Relaxed structures from a DFT study of one Na atom on free-standing monolayer 1H-NbS2 with one S vacancy in the upper face

They can include metastable forms and reference structures, such as a clean host or a free molecule. Learned potentials proposed many of the starting structures, and made any amorphous part.

A slab (NaNb16S31), relaxed in rev-vdW-DF2:
48
Lattice="13.3287 0 0 -6.6643 11.543 0 0 0 17" pbc="T T F"
S 3.407 0.006 6.135
S 9.92 0.008 6.129
S 1.708 2.948 6.138
S -1.698 2.964 6.128
S -4.946 8.595 6.123
S 4.964 8.592 6.128
S 6.667 0.017 6.248
S 5.028 2.91 6.202
S 8.307 2.914 6.206
S 6.672 5.746 6.205
S 0.005 5.77 6.199
S -1.665 8.662 6.199
S 1.672 8.659 6.193
S 3.347 5.769 6.251
S 9.994 5.773 6.256
S 0.014 0.016 6.681
Nb 11.461 1.096 7.632
Nb 6.685 9.384 7.625
Nb 1.893 1.087 7.677
Nb 0.013 3.831 7.735
Nb -3.335 9.637 7.735
Nb 3.347 9.629 7.715
Nb 4.988 1.026 7.782
Nb 8.347 1.023 7.778
Nb 3.372 3.811 7.787
Nb 9.967 3.812 7.787
Nb 6.664 3.856 7.798
Nb -1.634 6.747 7.779
Nb 1.652 6.747 7.774
Nb 5.055 6.725 7.781
Nb 8.284 6.729 7.786
Nb 0.008 9.601 7.771
S 6.671 0.007 9.315
S -1.621 2.846 9.319
S 1.644 2.864 9.33
S 0.009 5.742 9.335
S -3.325 5.779 9.322
S 3.34 5.778 9.32
S -5.01 8.721 9.316
S -1.685 8.681 9.332
S 1.704 8.68 9.324
S 5.013 8.705 9.315
S -3.356 11.535 9.328
S 3.37 11.535 9.317
S 5.011 2.897 9.381
S 8.326 2.898 9.375
S 6.67 5.77 9.379
Na 5.578 10.923 10.877

A slab (NaNb16S31), relaxed in rev-vdW-DF2:
48
Lattice="13.3287 0 0 -6.6643 11.543 0 0 0 17" pbc="T T F"
S 3.392 0.012 6.127
S 9.903 0.017 6.144
S 1.679 2.97 6.13
S 11.601 2.958 6.144
S 4.932 8.603 6.13
S 8.35 8.599 6.127
S 4.997 2.922 6.209
S 8.274 2.918 6.207
S -0.017 5.778 6.203
S 6.632 5.754 6.21
S -1.684 8.667 6.195
S 1.652 8.669 6.203
S 6.643 0.025 6.252
S 3.317 5.78 6.263
S 9.964 5.778 6.252
S 13.287 0.024 6.685
Nb 1.851 1.095 7.627
Nb 6.642 9.392 7.627
Nb 11.419 1.103 7.688
Nb -0.027 3.838 7.739
Nb -3.358 9.634 7.717
Nb 3.326 9.647 7.738
Nb 4.965 1.03 7.78
Nb 8.324 1.034 7.787
Nb 3.336 3.82 7.794
Nb 9.93 3.817 7.787
Nb 6.634 3.865 7.803
Nb 5.024 6.743 7.794
Nb 8.255 6.727 7.781
Nb -1.664 6.751 7.774
Nb 1.622 6.759 7.785
Nb -0.015 9.608 7.774
S 6.638 0.014 9.319
S 10.002 0.001 9.334
S 1.6 2.845 9.321
S 11.664 2.88 9.334
S -0.026 5.749 9.338
S 3.307 5.785 9.33
S 9.971 5.787 9.319
S -5.024 8.708 9.317
S -1.717 8.686 9.325
S 1.672 8.69 9.337
S 5 8.735 9.321
S -3.389 11.54 9.317
S 4.98 2.904 9.383
S 8.294 2.906 9.382
S 6.64 5.778 9.383
Na -5.605 10.932 10.873

A slab (NaNb16S31), relaxed in rev-vdW-DF2:
48
Lattice="13.3287 0 0 -6.6643 11.543 0 0 0 17" pbc="T T F"
S 3.39 0.069 5.935
S 9.936 0.071 5.94
S -1.697 3.002 5.938
S 1.693 3.002 5.935
S -4.966 8.677 5.944
S 4.966 8.677 5.946
S 6.662 0.075 6.037
S 5.015 2.966 5.982
S 8.303 2.966 5.983
S -3.337 5.836 6.034
S 0.001 5.829 5.99
S 3.334 5.835 6.037
S 6.659 5.808 5.997
S -1.671 8.729 5.995
S 1.673 8.729 5.995
S -0.006 0.086 6.52
Nb 1.889 1.151 7.489
Nb 11.437 1.157 7.499
Nb -0.001 3.896 7.536
Nb 6.669 9.455 7.468
Nb -3.331 9.702 7.538
Nb 3.336 9.705 7.539
Nb 4.983 1.083 7.567
Nb 8.343 1.083 7.569
Nb 3.363 3.871 7.57
Nb 6.657 3.904 7.57
Nb 9.957 3.869 7.566
Nb -1.638 6.81 7.563
Nb 1.643 6.814 7.566
Nb 5.033 6.791 7.562
Nb 8.291 6.786 7.557
Nb 0.004 9.666 7.567
S 3.315 0.058 9.128
S 6.661 0.07 9.106
S 10.009 0.059 9.131
S -1.652 2.946 9.128
S 1.645 2.938 9.126
S -3.338 5.842 9.104
S -0.001 5.811 9.128
S 3.334 5.84 9.109
S -1.684 8.737 9.126
S 1.686 8.738 9.13
S -4.989 8.76 9.125
S 4.993 8.765 9.127
S 5.006 2.956 9.162
S 8.314 2.958 9.159
S 6.662 5.802 9.159
Na 6.666 7.712 11.065

A slab (NaNb16S31), relaxed in rev-vdW-DF2:
48
Lattice="13.3287 0 0 -6.6643 11.543 0 0 0 17" pbc="T T F"
S 1.699 2.888 5.933
S 11.622 2.889 5.935
S 4.972 8.564 5.921
S 8.354 8.565 5.918
S -3.275 11.506 5.915
S 3.27 11.509 5.923
S 5.021 2.858 5.966
S 8.297 2.858 5.97
S 0 5.724 5.986
S 3.348 5.723 6.018
S 6.659 5.704 5.97
S 9.976 5.723 6.015
S -1.675 8.629 5.964
S 1.675 8.629 5.964
S -0.004 11.515 6.016
S 6.657 11.494 6.502
Nb 1.883 1.016 7.468
Nb 11.444 1.026 7.479
Nb -0.002 3.781 7.5
Nb -1.669 6.714 7.527
Nb 1.669 6.715 7.529
Nb 6.67 9.321 7.478
Nb -3.352 9.581 7.515
Nb 0.004 9.559 7.538
Nb 3.355 9.585 7.515
Nb 4.982 0.976 7.553
Nb 8.342 0.977 7.555
Nb 3.374 3.768 7.551
Nb 6.656 3.813 7.561
Nb 9.947 3.771 7.55
Nb 5.055 6.687 7.558
Nb 8.267 6.682 7.554
S 1.65 2.822 9.11
S 11.671 2.831 9.114
S 8.311 2.854 9.147
S -0.001 5.732 9.087
S 3.328 5.73 9.091
S 9.996 5.732 9.089
S -1.688 8.628 9.098
S 1.688 8.63 9.1
S 4.998 8.643 9.113
S 8.332 8.637 9.112
S -3.353 11.485 9.107
S -0.005 11.5 9.088
S 3.347 11.487 9.109
S 5.008 2.852 9.15
S 6.662 5.719 9.151
Na 0.001 3.909 11.085

A slab (NaNb16S31), relaxed in rev-vdW-DF2:
48
Lattice="13.3287 0 0 -6.6643 11.543 0 0 0 17" pbc="T T F"
Na -5.238 10.725 6.042
S 3.384 0.012 7.754
S 6.659 0.016 7.838
S 9.944 0.009 7.764
S 1.676 2.922 7.754
S 5.008 2.906 7.78
S 8.302 2.903 7.786
S 11.629 2.927 7.763
S -0.007 5.759 7.799
S 3.329 5.773 7.834
S 6.652 5.753 7.781
S 9.98 5.77 7.838
S 4.973 8.63 7.753
S 8.346 8.607 7.754
S -1.681 8.666 7.806
S 1.673 8.67 7.799
S 13.309 0.012 8.383
Nb 4.978 1.022 9.374
Nb 8.343 1.022 9.378
Nb 1.874 1.105 9.36
Nb 11.421 1.104 9.357
Nb -0.011 3.832 9.357
Nb 3.354 3.811 9.371
Nb 9.951 3.808 9.378
Nb 6.652 3.855 9.366
Nb -1.65 6.737 9.375
Nb 1.642 6.748 9.372
Nb 5.041 6.733 9.371
Nb 8.268 6.722 9.374
Nb 6.644 9.368 9.359
Nb -3.34 9.623 9.363
Nb 0.006 9.603 9.375
Nb 3.341 9.638 9.356
S 6.654 0.011 10.908
S -0.003 5.753 10.936
S 3.328 5.774 10.905
S 9.982 5.777 10.908
S -4.995 8.666 10.942
S -1.688 8.67 10.93
S 1.681 8.67 10.936
S -3.337 11.535 10.942
S -1.664 2.903 10.958
S 1.645 2.899 10.955
S 5.003 2.905 10.955
S 8.3 2.904 10.958
S 6.65 5.759 10.955
S 4.977 8.669 10.955
S 3.319 11.533 10.957

A slab (NaNb16S31), relaxed in rev-vdW-DF2:
48
Lattice="13.3287 0 0 -6.6643 11.543 0 0 0 17" pbc="T T F"
Na 11.85 0.853 6.009
S -1.682 2.924 7.8
S 1.691 2.921 7.781
S 5.021 2.894 7.806
S 8.317 2.893 7.812
S 6.668 5.746 7.806
S 0.01 5.752 7.833
S -4.971 8.616 7.78
S 4.979 8.617 7.78
S -1.667 8.657 7.831
S 1.687 8.657 7.833
S -3.284 11.539 7.781
S 3.29 11.537 7.8
S 6.671 0.005 7.866
S 3.345 5.763 7.862
S 9.995 5.762 7.866
S 0 -0.001 8.412
Nb 4.984 1.014 9.4
Nb 8.348 1.013 9.41
Nb 1.905 1.084 9.369
Nb 11.446 1.087 9.433
Nb 0.015 3.831 9.393
Nb 3.369 3.8 9.398
Nb 6.665 3.846 9.391
Nb 9.961 3.806 9.41
Nb -1.641 6.734 9.404
Nb 1.656 6.738 9.404
Nb 5.057 6.724 9.397
Nb 8.278 6.719 9.4
Nb 6.678 9.351 9.367
Nb -3.337 9.621 9.38
Nb 0.011 9.596 9.404
Nb 3.354 9.613 9.392
S 6.664 0.001 10.938
S 3.345 5.764 10.931
S 9.995 5.77 10.938
S -1.651 2.906 10.99
S 1.663 2.884 10.978
S 5.018 2.894 10.982
S 8.312 2.896 10.984
S 0.007 5.748 10.965
S 6.667 5.749 10.982
S -4.982 8.661 10.976
S -1.679 8.664 10.96
S 1.69 8.662 10.965
S 4.998 8.66 10.977
S -3.327 11.525 10.976
S 3.322 11.519 10.99

A slab (NaNb16S31), relaxed in rev-vdW-DF2:
48
Lattice="13.3287 0 0 -6.6643 11.543 0 0 0 17" pbc="T T F"
Na 9.899 1.979 5.935
S 3.379 0.006 7.845
S 8.351 8.617 7.844
S 6.667 0.016 7.936
S -1.681 2.925 7.86
S 1.694 2.935 7.851
S 5.01 2.908 7.886
S 8.287 2.915 7.897
S 0.003 5.765 7.893
S 3.336 5.773 7.938
S 6.655 5.755 7.886
S 9.987 5.767 7.936
S 4.972 8.613 7.85
S -1.674 8.665 7.894
S 1.676 8.663 7.893
S 3.294 11.54 7.86
S 13.32 0.009 8.479
Nb 1.891 1.091 9.418
Nb 6.669 9.365 9.417
Nb -3.344 9.629 9.444
Nb 3.344 9.619 9.45
Nb 4.977 1.022 9.474
Nb 8.34 1.005 9.488
Nb 11.45 1.089 9.478
Nb 0.009 3.843 9.45
Nb 3.363 3.815 9.478
Nb 9.967 3.824 9.489
Nb 6.642 3.864 9.481
Nb -1.642 6.745 9.47
Nb 1.644 6.749 9.471
Nb 5.044 6.728 9.478
Nb 8.271 6.726 9.475
Nb 0.004 9.597 9.47
S 6.656 0.004 11.008
S -1.649 2.905 11.049
S 1.647 2.885 11.041
S 8.306 2.903 11.045
S -3.336 5.782 11.009
S -0.001 5.754 11.032
S 3.329 5.777 11.009
S -4.993 8.677 11.037
S -1.687 8.673 11.026
S 1.683 8.672 11.031
S 4.993 8.68 11.039
S -3.343 11.533 11.038
S 3.328 11.523 11.048
S 5.004 2.898 11.065
S 6.659 5.765 11.066

A slab (NaNb16S31), relaxed in rev-vdW-DF2:
48
Lattice="13.3287 0 0 -6.6643 11.543 0 0 0 17" pbc="T T F"
Na -0.006 1.647 6.043
S 3.369 0.007 7.744
S 9.955 0.009 7.746
S 1.7 2.94 7.746
S 11.62 2.943 7.744
S 6.661 0.015 7.821
S 5.017 2.905 7.77
S 8.301 2.907 7.772
S 0.001 5.767 7.792
S 3.343 5.776 7.83
S 6.659 5.761 7.772
S 9.981 5.778 7.826
S -4.98 8.625 7.753
S 4.978 8.625 7.755
S -1.679 8.669 7.792
S 1.68 8.668 7.791
S 6.66 11.54 8.384
Nb 6.67 9.356 9.347
Nb -3.346 9.63 9.348
Nb 3.351 9.637 9.346
Nb 4.978 1.021 9.36
Nb 8.345 1.023 9.36
Nb 1.9 1.08 9.351
Nb 11.428 1.09 9.351
Nb -0.003 3.846 9.351
Nb 3.373 3.814 9.367
Nb 9.948 3.818 9.365
Nb 6.656 3.863 9.358
Nb -1.653 6.744 9.364
Nb 1.653 6.749 9.367
Nb 5.054 6.731 9.372
Nb 8.267 6.727 9.369
Nb 0.004 9.609 9.359
S 6.662 0.013 10.894
S -1.663 2.906 10.932
S 1.651 2.901 10.931
S 5.015 2.9 10.949
S 8.305 2.902 10.945
S -0.001 5.758 10.922
S 3.334 5.775 10.901
S 9.989 5.776 10.898
S -4.982 8.666 10.948
S -1.679 8.674 10.92
S 1.682 8.677 10.922
S 4.982 8.673 10.948
S -3.327 11.534 10.946
S 3.323 11.536 10.943
S 6.661 5.757 10.957

A slab (NaNb16S31), relaxed in rev-vdW-DF2:
48
Lattice="13.3287 0 0 -6.6643 11.543 0 0 0 17" pbc="T T F"
S 5.019 2.902 6.043
S 6.668 0.01 6.101
S -1.654 2.904 6.056
S 1.655 2.898 6.052
S 8.315 2.906 6.055
S -3.334 5.775 6.106
S 0.002 5.754 6.077
S 3.341 5.774 6.099
S 6.671 5.757 6.051
S -4.978 8.664 6.055
S -1.677 8.667 6.08
S 1.688 8.671 6.077
S 4.99 8.669 6.07
S -3.322 11.53 6.052
S 3.329 11.536 6.069
Nb 4.983 1.024 7.631
Nb 8.343 1.026 7.634
Nb 11.446 1.11 7.649
Nb 3.372 3.806 7.628
Nb 9.962 3.812 7.64
Nb 6.657 3.854 7.641
Nb -1.644 6.741 7.64
Nb 1.656 6.743 7.633
Nb 5.058 6.722 7.633
Nb 8.281 6.727 7.64
Nb 0.008 9.608 7.636
Nb 3.343 9.629 7.649
Nb 1.908 1.094 7.654
Nb 0.006 3.83 7.654
Nb 6.69 9.364 7.653
Nb -3.337 9.631 7.653
S 0.011 0.013 8.619
S 3.38 0.007 9.248
S 6.662 0.017 9.173
S 1.695 2.926 9.246
S 5.016 2.901 9.226
S 8.308 2.907 9.227
S 0.008 5.76 9.209
S 3.344 5.766 9.17
S 6.668 5.751 9.23
S 9.992 5.774 9.179
S -1.671 8.669 9.208
S 1.681 8.665 9.207
S 9.936 0.014 9.256
S -1.684 2.925 9.255
S -4.974 8.628 9.258
S 4.978 8.606 9.256
Na 5.244 10.732 10.957

A slab (NaNb16S31), relaxed in rev-vdW-DF2:
48
Lattice="13.3287 0 0 -6.6643 11.543 0 0 0 17" pbc="T T F"
S -1.663 2.904 6.048
S 8.298 2.903 6.046
S 6.65 5.759 6.049
S 3.318 11.531 6.047
S 6.653 0.009 6.099
S 1.646 2.9 6.05
S 5.001 2.905 6.05
S -0.002 5.754 6.07
S 3.328 5.775 6.101
S 9.982 5.776 6.098
S -4.992 8.665 6.066
S -1.686 8.668 6.078
S 1.681 8.669 6.071
S 4.978 8.668 6.053
S -3.337 11.534 6.064
Nb 4.977 1.022 7.631
Nb 8.343 1.022 7.627
Nb 1.874 1.108 7.647
Nb 11.418 1.102 7.646
Nb -0.012 3.831 7.65
Nb 3.353 3.813 7.635
Nb 9.949 3.806 7.626
Nb 6.65 3.855 7.639
Nb -1.647 6.734 7.631
Nb 1.643 6.746 7.635
Nb 5.042 6.731 7.636
Nb 8.268 6.719 7.631
Nb -3.339 9.624 7.643
Nb 0.008 9.603 7.632
Nb 6.645 9.365 7.65
Nb 3.342 9.638 7.65
S 13.308 0.012 8.618
S 6.658 0.016 9.169
S 9.943 0.009 9.242
S 5.008 2.906 9.225
S 8.3 2.903 9.219
S 11.628 2.928 9.241
S -0.007 5.76 9.208
S 3.33 5.773 9.174
S 6.653 5.752 9.226
S 9.98 5.768 9.168
S -1.68 8.664 9.2
S 1.674 8.669 9.208
S 3.384 0.011 9.252
S 1.677 2.922 9.253
S 4.972 8.628 9.254
S 8.349 8.605 9.253
Na -5.247 10.732 10.954
